Relaxed structures from a DFT study of an ordered monolayer of the carboxylic acid C5H10O2 (R-COOH → RCOO* + H*, R = butyl, H* on a surface anion) on bare monoclinic ZrO2(-111)

They can include metastable forms, forms that only their symmetry keeps from distorting, and reference structures, such as a clean host or a free molecule. Many lattices were held, and may come from another functional. Learned potentials proposed many of the starting structures, and made any amorphous part.

A slab (10 C, 20 H, 28 O and 12 Zr atoms), relaxed in rev-vdW-DF2 with the first 12 atoms held:
70
Lattice="6.3199 3.705 0 -5.6504 3.705 0 0 0 36" pbc="T T F"
O -3.968 3.232 1
O 5.032 4.147 1.446
O -1.214 4.237 1.537
Zr -2.443 2.347 1.899
O 2.582 4.364 1.926
O 1.8 2.027 2.142
Zr 3.832 2.599 2.155
Zr 0.589 0.353 2.428
Zr 0.657 3.833 2.431
O 0.226 5.848 2.948
O -0.562 2.257 3.149
O -3.377 3.098 3.498
O 3.763 2.958 4.139
O 1.044 3.9 4.528
O 0.254 0.317 4.753
Zr -0.11 5.778 5.069
Zr -0.268 2.307 5.336
O -1.398 4.166 5.252
Zr -3.36 3.561 5.512
O -2.226 1.726 5.58
Zr 2.815 3.856 5.774
O 1.815 1.872 6.117
O 1.648 5.687 6.298
O 4.537 2.943 6.647
O -0.272 2.72 7.398
O -3.013 3.544 7.742
O 2.511 3.818 7.911
Zr 1.477 1.764 8.249
O 0.195 0.177 8.416
Zr 1.963 5.772 8.503
Zr 4.522 3.249 8.69
O 0.035 5.167 8.66
Zr -1.241 3.635 9.022
O -2.385 5.447 9.306
O -2.333 1.596 9.453
O 0.515 2.666 9.853
H -2.325 1.622 10.435
O 1.718 6.143 10.625
O 5.273 3.259 10.828
H 0.507 2.579 10.862
O -1.662 3.612 11.145
C 0.745 6.627 11.318
C -1.024 3.46 12.271
O 0.026 2.78 12.395
C 0.99 6.798 12.797
H -4.834 4.077 12.918
H 2.836 5.676 12.931
H 1.39 4.694 13.138
H -1.388 5.28 13.261
H 0.016 6.896 13.303
H -2.713 4.151 13.375
C -1.615 4.212 13.446
C 1.836 5.67 13.399
C -1.108 3.778 14.816
H -0.006 3.755 14.807
C 1.978 5.771 14.917
H -1.423 2.738 15.012
H 3.759 4.514 15.039
H -3.846 3.015 15.184
H 2.238 3.638 15.294
H 0.977 5.817 15.381
C 2.757 4.589 15.495
H -1.257 5.721 15.751
H -2.705 4.736 15.929
C -1.6 4.687 15.942
H 2.891 4.678 16.586
C -1.12 4.229 17.318
H -0.019 4.205 17.363
H -1.483 3.213 17.543
H -1.475 4.898 18.117

A slab (10 C, 20 H, 28 O and 12 Zr atoms), relaxed in rev-vdW-DF2 with the first 12 atoms held:
70
Lattice="6.3199 3.705 0 -5.6504 3.705 0 0 0 36" pbc="T T F"
O -3.968 3.232 1
O 5.032 4.147 1.446
O -1.214 4.237 1.537
Zr -2.443 2.347 1.899
O 2.582 4.364 1.926
O 1.8 2.027 2.142
Zr 3.832 2.599 2.155
Zr 0.589 0.353 2.428
Zr 0.657 3.833 2.431
O 0.226 5.848 2.948
O -0.562 2.257 3.149
O -3.377 3.098 3.498
O 3.758 2.961 4.136
O 1.046 3.896 4.526
O 0.257 0.322 4.755
Zr -0.107 5.777 5.065
O -1.398 4.166 5.242
Zr -0.272 2.312 5.332
Zr -3.362 3.558 5.52
O -2.221 1.721 5.571
Zr 2.808 3.864 5.779
O 1.804 1.876 6.144
O 1.645 5.685 6.302
O 4.527 2.937 6.625
O -0.265 2.767 7.408
O -2.997 3.503 7.697
O 2.542 3.862 7.933
Zr 1.43 1.75 8.252
O 0.18 0.172 8.41
Zr 4.53 3.25 8.647
Zr 2.017 5.783 8.561
O 0.074 5.19 8.668
Zr -1.252 3.69 9.014
O -2.399 5.448 9.158
O -2.098 1.599 9.435
O 0.478 2.669 9.928
H -2.037 1.412 10.398
O -3.76 3.419 10.357
H 0.942 3.254 10.564
O 4.758 2.988 10.935
O 1.879 5.089 10.851
O -1.12 4.441 11.171
C 2.202 6.263 11.241
C -1.104 5.632 11.625
H -0.005 0.745 12.289
H 1.618 1.41 12.337
C -4.121 2.983 12.679
C 0.951 0.689 12.839
H -3.068 2.962 13.024
H 2.764 3.562 13.133
C -1.317 5.777 13.126
H 4.385 4.231 13.279
H 1.653 5.942 13.275
H -1.942 4.93 13.451
C 3.746 3.396 13.612
H -0.333 5.609 13.603
H -0.842 2.53 13.9
H 0.777 3.236 13.96
C 0.736 1.082 14.297
C 0.127 2.478 14.425
H 0.078 0.341 14.785
H 1.695 1.031 14.844
C 3.609 3.42 15.139
H 2.008 4.895 15.328
H -2.676 1.885 15.409
H 2.978 2.574 15.462
H -0.036 2.765 15.476
H 4.602 3.237 15.59
C 3.032 4.721 15.698
H 2.986 4.694 16.797

A slab (10 C, 20 H, 28 O and 12 Zr atoms), relaxed in rev-vdW-DF2 with the first 12 atoms held:
70
Lattice="6.3199 3.705 0 -5.6504 3.705 0 0 0 36" pbc="T T F"
O -3.968 3.232 1
O 5.032 4.147 1.446
O -1.214 4.237 1.537
Zr -2.443 2.347 1.899
O 2.582 4.364 1.926
O 1.8 2.027 2.142
Zr 3.832 2.599 2.155
Zr 0.589 0.353 2.428
Zr 0.657 3.833 2.431
O 0.226 5.848 2.948
O -0.562 2.257 3.149
O -3.377 3.098 3.498
O 3.778 2.995 4.144
O 1.056 3.927 4.524
O 0.242 0.314 4.754
Zr -0.116 5.783 5.09
O -1.418 4.17 5.162
Zr -0.272 2.329 5.304
Zr -3.375 3.575 5.504
O -2.206 1.732 5.648
Zr 2.811 3.86 5.788
O 1.797 1.892 6.073
O 1.644 5.688 6.358
O 4.513 2.861 6.696
O -0.144 2.991 7.327
O -3.028 3.646 7.64
O 2.468 3.833 7.916
Zr 1.506 1.785 8.213
O 0.184 0.19 8.317
Zr 2.154 5.813 8.565
Zr 4.521 3.443 8.717
Zr -1.266 3.607 8.917
O -2.153 1.744 8.997
O -2.305 5.458 9.142
O 0.183 5.343 9.39
O 0.462 2.61 9.859
H 1.047 3.206 10.39
H 0.252 5.372 10.371
O -3.944 3.424 10.462
O 2.304 4.402 10.649
O 4.369 3.563 10.979
O -1.788 3.609 11.078
C -3.037 3.7 11.323
C 3.266 4.036 11.411
H 0.535 1.738 12.367
C -3.388 4.173 12.714
H 0.119 0.101 12.83
H 1.374 5.492 12.761
C 3.095 4.208 12.906
H -2.673 4.987 12.933
C 0.839 0.911 13.034
H 0.97 3.82 13.112
H 3.833 4.978 13.191
H 3.44 3.287 13.409
H -3.086 3.358 13.398
C 1.695 4.619 13.353
H -0.963 2.629 14.296
C 0.785 1.347 14.505
H 1.544 2.133 14.661
H -0.076 6.318 14.657
C 1.617 4.963 14.842
H -1.313 1.044 15.027
C -0.573 1.856 14.979
H -4.549 4.209 15.146
H -0.529 4.662 15.103
H 2.366 5.743 15.075
C 0.227 5.446 15.257
H 1.908 4.086 15.45
H -0.505 2.299 15.986
H 0.197 5.74 16.319

A slab (5 C, 10 H, 26 O and 12 Zr atoms), relaxed in rev-vdW-DF2 with the first 12 atoms held:
53
Lattice="6.3199 3.705 0 -5.6504 3.705 0 0 0 36" pbc="T T F"
O -3.968 3.232 1
O 5.032 4.147 1.446
O -1.214 4.237 1.537
Zr -2.443 2.347 1.899
O 2.582 4.364 1.926
O 1.8 2.027 2.142
Zr 3.832 2.599 2.155
Zr 0.589 0.353 2.428
Zr 0.657 3.833 2.431
O 0.226 5.848 2.948
O -0.562 2.257 3.149
O -3.377 3.098 3.498
O 3.77 2.971 4.139
O 1.048 3.919 4.524
O 0.244 0.315 4.754
Zr -0.099 5.779 5.057
O -1.399 4.168 5.21
Zr -0.274 2.317 5.346
Zr -3.361 3.579 5.515
O -2.217 1.725 5.628
Zr 2.793 3.861 5.771
O 1.798 1.88 6.087
O 1.655 5.7 6.321
O 4.521 2.9 6.645
O -0.204 2.843 7.394
O -2.992 3.654 7.696
O 2.446 3.769 7.881
Zr 1.513 1.785 8.253
O 0.217 0.194 8.402
Zr 2.075 5.773 8.515
Zr 4.547 3.316 8.606
Zr -1.258 3.621 9.015
O 0.138 5.222 8.99
O -2.222 1.569 9.136
O -2.346 5.486 9.337
O 0.475 2.632 9.935
O -4.026 2.973 10.507
H 0.341 2.174 10.783
O -1.932 3.453 11.174
H -0.286 0.319 11.412
C -3.16 3.231 11.415
H -1.383 6.056 12.078
H 3.654 4.02 12.158
C 5.811 3.842 12.478
C 4.379 3.317 12.6
H 1.06 5.584 12.552
C -3.661 3.307 12.844
H -0.417 1.111 12.998
C 1.203 6.568 13.034
H -3.516 4.353 13.177
H -2.972 2.706 13.462
H 4.098 3.162 13.656
H 1.017 6.421 14.113

A slab (5 C, 10 H, 26 O and 12 Zr atoms), relaxed in rev-vdW-DF2 with the first 12 atoms held:
53
Lattice="6.3199 3.705 0 -5.6504 3.705 0 0 0 36" pbc="T T F"
O -3.968 3.232 1
O 5.032 4.147 1.446
O -1.214 4.237 1.537
Zr -2.443 2.347 1.899
O 2.582 4.364 1.926
O 1.8 2.027 2.142
Zr 3.832 2.599 2.155
Zr 0.589 0.353 2.428
Zr 0.657 3.833 2.431
O 0.226 5.848 2.948
O -0.562 2.257 3.149
O -3.377 3.098 3.498
O 3.771 2.973 4.138
O 1.049 3.921 4.523
O 0.243 0.315 4.753
Zr -0.099 5.78 5.057
O -1.399 4.168 5.204
Zr -0.274 2.317 5.346
Zr -3.36 3.582 5.513
O -2.216 1.725 5.632
Zr 2.792 3.861 5.771
O 1.797 1.883 6.085
O 1.656 5.701 6.321
O 4.513 2.891 6.645
O -0.201 2.854 7.395
O -2.985 3.659 7.689
O 2.446 3.772 7.882
Zr 1.517 1.783 8.254
O 0.208 0.198 8.359
Zr 2.072 5.784 8.509
Zr 4.545 3.322 8.605
Zr -1.257 3.623 9.012
O 0.145 5.232 9.008
O -2.235 1.574 9.145
O -2.34 5.487 9.335
O 0.472 2.62 9.93
O -4.012 3.09 10.469
H 0.347 2.159 10.778
O -1.904 3.414 11.177
C -3.139 3.218 11.402
H 0.458 5.799 11.63
H 4.388 3.946 11.791
H 3.698 2.354 12.192
H 0.383 0.803 12.429
C 4.426 3.112 12.518
C 0.187 6.235 12.603
C -3.63 3.153 12.833
C -5.094 3.582 13.011
H 2.824 5.811 13.169
H 0.207 5.404 13.333
H -2.946 3.762 13.446
H 4.095 3.52 13.489
H -5.254 3.862 14.068

A slab (5 C, 10 H, 26 O and 12 Zr atoms), relaxed in rev-vdW-DF2 with the first 12 atoms held:
53
Lattice="6.3199 3.705 0 -5.6504 3.705 0 0 0 36" pbc="T T F"
O -3.968 3.232 1
O 5.032 4.147 1.446
O -1.214 4.237 1.537
Zr -2.443 2.347 1.899
O 2.582 4.364 1.926
O 1.8 2.027 2.142
Zr 3.832 2.599 2.155
Zr 0.589 0.353 2.428
Zr 0.657 3.833 2.431
O 0.226 5.848 2.948
O -0.562 2.257 3.149
O -3.377 3.098 3.498
O 3.771 2.983 4.149
O 1.052 3.914 4.525
O 0.245 0.311 4.748
Zr -0.119 5.781 5.091
O -1.408 4.169 5.196
Zr -0.266 2.31 5.297
Zr -3.368 3.574 5.5
O -2.212 1.732 5.625
Zr 2.821 3.852 5.804
O 1.796 1.889 6.089
O 1.659 5.684 6.316
O 4.511 2.897 6.702
O -0.208 2.853 7.339
O -3.019 3.671 7.656
O 2.463 3.772 7.964
Zr 1.526 1.787 8.236
O 0.187 0.24 8.328
Zr 2.023 5.804 8.501
Zr 4.543 3.344 8.773
Zr -1.256 3.594 8.868
O 0.104 5.184 8.855
O -2.279 1.708 9.193
O -2.375 5.408 9.397
O 0.389 2.598 9.95
H 0.912 3.137 10.574
O 1.882 6.504 10.567
O 5.376 3.425 10.844
C 0.923 7.022 11.253
H 2.168 1.407 11.869
H -2.525 2.758 11.967
H -0.995 4.796 11.955
C -5.047 3.822 12.637
C -3.645 4.449 12.738
C -2.482 3.453 12.822
H -0.181 0.83 12.931
H -0.294 3.442 12.895
C -1.127 4.163 12.85
H 1.193 6.665 13.328
H 2.027 1.391 13.633
H -2.6 2.833 13.73
H -1.041 4.83 13.725
